Relaxed crystal structures

LaRh4As12 (Im-3), relaxed in r2SCAN:
{"group": "Im-3", "cell": {"a": 8.608}, "sites": [["La", "2a", 0, 0, 0], ["Rh", "8c", 0.25, 0.25, 0.25], ["As", "24g", 0, 0.1445, 0.3452]]}

LaRe4Sb12 (Im-3), relaxed in r2SCAN:
{"group": "Im-3", "cell": {"a": 9.492}, "sites": [["La", "2a", 0, 0, 0], ["Re", "8c", 0.25, 0.25, 0.25], ["Sb", "24g", 0, 0.1567, 0.3358]]}

LaPt4Sn12 (Im-3), relaxed in r2SCAN:
{"group": "Im-3", "cell": {"a": 9.453}, "sites": [["La", "2a", 0, 0, 0], ["Pt", "8c", 0.25, 0.25, 0.25], ["Sn", "24g", 0, 0.1583, 0.3449]]}

LaPt4Pb12 (Im-3), relaxed in LDA:
{"group": "Im-3", "cell": {"a": 9.655}, "sites": [["La", "2a", 0, 0, 0], ["Pt", "8c", 0.25, 0.25, 0.25], ["Pb", "24g", 0, 0.1589, 0.3403]]}

LaRh4Sn12 (Im-3), relaxed in LDA:
{"group": "Im-3", "cell": {"a": 9.244}, "sites": [["La", "2a", 0, 0, 0], ["Rh", "8c", 0.25, 0.25, 0.25], ["Sn", "24g", 0, 0.1618, 0.339]]}

LaRh4Pb12 (Im-3), relaxed in r2SCAN:
{"group": "Im-3", "cell": {"a": 9.727}, "sites": [["La", "2a", 0, 0, 0], ["Rh", "8c", 0.25, 0.25, 0.25], ["Pb", "24g", 0, 0.1645, 0.3346]]}

LaIr4Sn12 (Im-3), relaxed in r2SCAN:
{"group": "Im-3", "cell": {"a": 9.424}, "sites": [["La", "2a", 0, 0, 0], ["Ir", "8c", 0.25, 0.25, 0.25], ["Sn", "24g", 0, 0.1616, 0.3396]]}

LaRh4Sn12 (Im-3), relaxed in r2SCAN:
{"group": "Im-3", "cell": {"a": 9.39}, "sites": [["La", "2a", 0, 0, 0], ["Rh", "8c", 0.25, 0.25, 0.25], ["Sn", "24g", 0, 0.1627, 0.3391]]}
